Relaxed structures: Ge0.9375Sn0.0625/GaAs0.6875Sb0.3125 on GaAs(110)

Each layer is strained to the substrate's lattice, and an alloy is one quasirandom cell.

A superlattice of the two layers (As22Ga32Ge60Sb10Sn4), relaxed in r2SCAN:
128
Lattice="7.9917 0 0 0 11.302 0 0 0 32.8822" pbc="T T T"
Ge 3.995 0.016 0.992
Ge 2.004 4.262 0.98
Ge 5.986 4.269 1.017
Ge 0.011 5.659 0.993
Ge 1.984 9.907 1.034
Ge 6.007 9.906 1.003
Ge 3.983 5.624 1.184
Ge 7.989 11.3 1.173
Ge 3.977 1.504 2.964
Ge 2 2.915 3.004
Ge 5.99 2.881 3.036
Ge 0.02 7.121 2.958
Ge 5.985 8.479 2.967
Ge 0.019 1.509 3.093
Ge 3.976 7.123 3.094
Ge 2.006 8.57 3.085
Ge 7.99 5.646 4.92
Ge 3.917 0.195 5.027
Ge 2.016 4.278 5.049
Ge 0.087 0.153 5.117
Ge 5.974 4.275 5.057
Ge 3.995 5.726 5.106
Ge 2.023 9.999 5.09
Sn 5.979 9.977 5.064
Ge 0.017 1.51 7.143
Ge 3.981 1.514 7.102
Ge 1.996 2.933 7.12
Ge 5.998 2.912 7.115
Sn 0.014 7.099 7.072
Ge 3.972 7.111 7.141
Ge 2.082 8.635 7.12
Ge 5.901 8.553 7.196
Ge 0.002 0.079 9.144
Ge 3.995 0.103 9.14
Ge 3.976 5.708 9.147
Ge 5.979 9.978 9.144
Ge 2.012 4.28 9.156
Ge 5.978 4.287 9.165
Ge 0.016 5.64 9.202
Ge 2.014 9.981 9.162
Ge 0.015 7.11 11.139
Ge 3.985 7.114 11.145
Ge 5.994 8.487 11.066
Ge 0.013 1.5 11.154
Ge 3.985 1.498 11.152
Ge 2.013 2.894 11.153
Ge 5.979 2.886 11.183
Ge 2.004 8.559 11.176
Ge 0.003 5.67 13.11
Ge 0.09 0.164 13.198
Ge 3.917 0.194 13.202
Ge 2.01 4.303 13.162
Ge 5.978 4.296 13.2
Ge 3.986 5.737 13.176
Ge 2.021 10.002 13.187
Sn 5.984 9.981 13.17
Ge 5.998 2.843 15.211
Ge 1.996 2.917 15.204
Ge 5.898 8.426 15.204
Ge 2.074 8.599 15.198
Ge 0.042 1.478 15.253
Ge 3.957 1.483 15.291
Sn 0.037 7.023 15.314
Ge 3.942 7.043 15.251
Ga 0.1 0.059 17.23
Ga 3.981 5.591 17.208
Ga 3.91 0.099 17.322
As 2.018 4.152 17.333
As 5.97 4.158 17.301
As 2.023 9.86 17.308
Sb 5.984 9.862 17.344
Ga 0.008 5.513 17.393
Ga 2.007 8.308 19.237
As 0.01 1.415 19.27
Ga 5.985 2.78 19.345
As 3.977 6.875 19.276
Ga 5.985 8.221 19.344
As 3.986 1.393 19.413
Ga 2.006 2.782 19.374
As 0.019 6.881 19.412
Ga 7.991 0.058 21.262
Ga 3.98 5.523 21.303
As 1.996 4.149 21.41
As 5.994 4.157 21.406
Sb 1.995 9.79 21.381
Sb 5.991 9.791 21.396
Ga 3.989 0.093 21.481
Ga 0.016 5.565 21.482
Sb 0.006 1.366 23.502
Ga 2.068 2.883 23.512
Ga 5.907 2.86 23.518
Sb 3.985 6.911 23.508
Ga 6.109 8.342 23.519
As 3.972 1.404 23.554
As 0.032 6.892 23.564
Ga 1.906 8.431 23.599
Ga 3.914 0.019 25.606
As 1.998 4.144 25.615
As 5.993 4.146 25.606
Ga 0.002 5.537 25.613
As 2.001 9.804 25.622
Sb 5.992 9.789 25.64
Ga 3.994 5.498 25.681
Ga 0.087 11.268 25.702
As 0.018 1.421 27.647
Ga 5.995 2.777 27.635
Ga 2.007 8.323 27.578
As 3.978 1.399 27.656
Ga 1.998 2.808 27.667
As 0.023 6.89 27.659
As 3.969 6.885 27.662
Ga 5.982 8.218 27.682
Ga -0.001 0.046 29.626
Ga 3.994 0.091 29.735
As 1.999 4.137 29.73
As 5.991 4.141 29.698
Ga 3.986 5.516 29.673
Ga 0.008 5.553 29.736
Sb 2 9.786 29.721
Sb 5.99 9.785 29.728
As 4.003 1.412 31.811
Sb 7.982 1.41 31.842
Sb 4.004 6.986 31.848
As 7.991 6.958 31.796
Ga 2.089 2.903 31.855
Ga 5.9 2.936 31.857
Ga 1.894 8.466 31.964
Ga 6.107 8.477 31.951
